Relaxed structures: Hf8Ru3Pd

In Hf8Ru3Pd, every Pd atom was replaced by Ni, Pt or Au. Each began in the structure of Hf8Ru3Pd, and the atoms and the lattice relaxed within its symmetry.

Hf8Ru3Pd (P4/mmm), relaxed in r2SCAN (our DFT code):
{"group": "P4/mmm", "cell": {"a": 3.251, "c": 21.176}, "sites": [["Hf", "2g", 0, 0, 0.1724], ["Hf", "2g", 0, 0, 0.3237], ["Hf", "2h", 0.5, 0.5, 0.0754], ["Hf", "2h", 0.5, 0.5, 0.4191], ["Pd", "1b", 0, 0, 0.5], ["Ru", "1a", 0, 0, 0], ["Ru", "2h", 0.5, 0.5, 0.2472]]}

Hf8Ru3Pd (P4/mmm), relaxed in MS0 (VASP):
{"group": "P4/mmm", "cell": {"a": 3.222, "c": 21.055}, "sites": [["Hf", "2g", 0, 0, 0.1721], ["Hf", "2g", 0, 0, 0.3241], ["Hf", "2h", 0.5, 0.5, 0.0758], ["Hf", "2h", 0.5, 0.5, 0.4192], ["Pd", "1b", 0, 0, 0.5], ["Ru", "1a", 0, 0, 0], ["Ru", "2h", 0.5, 0.5, 0.2476]]}

Hf8Ru3Pd (P4/mmm), relaxed in HSE06 (our DFT code):
{"group": "P4/mmm", "cell": {"a": 3.253, "c": 21.318}, "sites": [["Hf", "2g", 0, 0, 0.1727], ["Hf", "2g", 0, 0, 0.3232], ["Hf", "2h", 0.5, 0.5, 0.075], ["Hf", "2h", 0.5, 0.5, 0.419], ["Pd", "1b", 0, 0, 0.5], ["Ru", "1a", 0, 0, 0], ["Ru", "2h", 0.5, 0.5, 0.2468]]}

Hf8Ru3Ni (P4/mmm), relaxed in PBEsol (our DFT code):
{"group": "P4/mmm", "cell": {"a": 3.211, "c": 20.755}, "sites": [["Hf", "2g", 0, 0, 0.1741], ["Hf", "2g", 0, 0, 0.3282], ["Hf", "2h", 0.5, 0.5, 0.0768], ["Hf", "2h", 0.5, 0.5, 0.425], ["Ni", "1b", 0, 0, 0.5], ["Ru", "1a", 0, 0, 0], ["Ru", "2h", 0.5, 0.5, 0.2507]]}

Hf8Ru3Pt (P4/mmm), relaxed in PBEsol (our DFT code):
{"group": "P4/mmm", "cell": {"a": 3.238, "c": 20.808}, "sites": [["Hf", "2g", 0, 0, 0.1725], ["Hf", "2g", 0, 0, 0.325], ["Hf", "2h", 0.5, 0.5, 0.0761], ["Hf", "2h", 0.5, 0.5, 0.4201], ["Pt", "1b", 0, 0, 0.5], ["Ru", "1a", 0, 0, 0], ["Ru", "2h", 0.5, 0.5, 0.2484]]}

Hf8Ru3Au (P4/mmm), relaxed in PBEsol (our DFT code):
{"group": "P4/mmm", "cell": {"a": 3.213, "c": 21.454}, "sites": [["Au", "1b", 0, 0, 0.5], ["Hf", "2g", 0, 0, 0.1686], ["Hf", "2g", 0, 0, 0.3178], ["Hf", "2h", 0.5, 0.5, 0.0743], ["Hf", "2h", 0.5, 0.5, 0.4125], ["Ru", "1a", 0, 0, 0], ["Ru", "2h", 0.5, 0.5, 0.2425]]}

Hf8Ru3Au (P4/mmm), relaxed in MS0 (VASP):
{"group": "P4/mmm", "cell": {"a": 3.21, "c": 21.53}, "sites": [["Au", "1b", 0, 0, 0.5], ["Hf", "2g", 0, 0, 0.169], ["Hf", "2g", 0, 0, 0.3183], ["Hf", "2h", 0.5, 0.5, 0.0744], ["Hf", "2h", 0.5, 0.5, 0.413], ["Ru", "1a", 0, 0, 0], ["Ru", "2h", 0.5, 0.5, 0.2427]]}

Hf8Ru3Au (P4/mmm), relaxed in HSE06 (our DFT code):
{"group": "P4/mmm", "cell": {"a": 3.238, "c": 21.832}, "sites": [["Au", "1b", 0, 0, 0.5], ["Hf", "2g", 0, 0, 0.1691], ["Hf", "2g", 0, 0, 0.3168], ["Hf", "2h", 0.5, 0.5, 0.0735], ["Hf", "2h", 0.5, 0.5, 0.4115], ["Ru", "1a", 0, 0, 0], ["Ru", "2h", 0.5, 0.5, 0.2416]]}
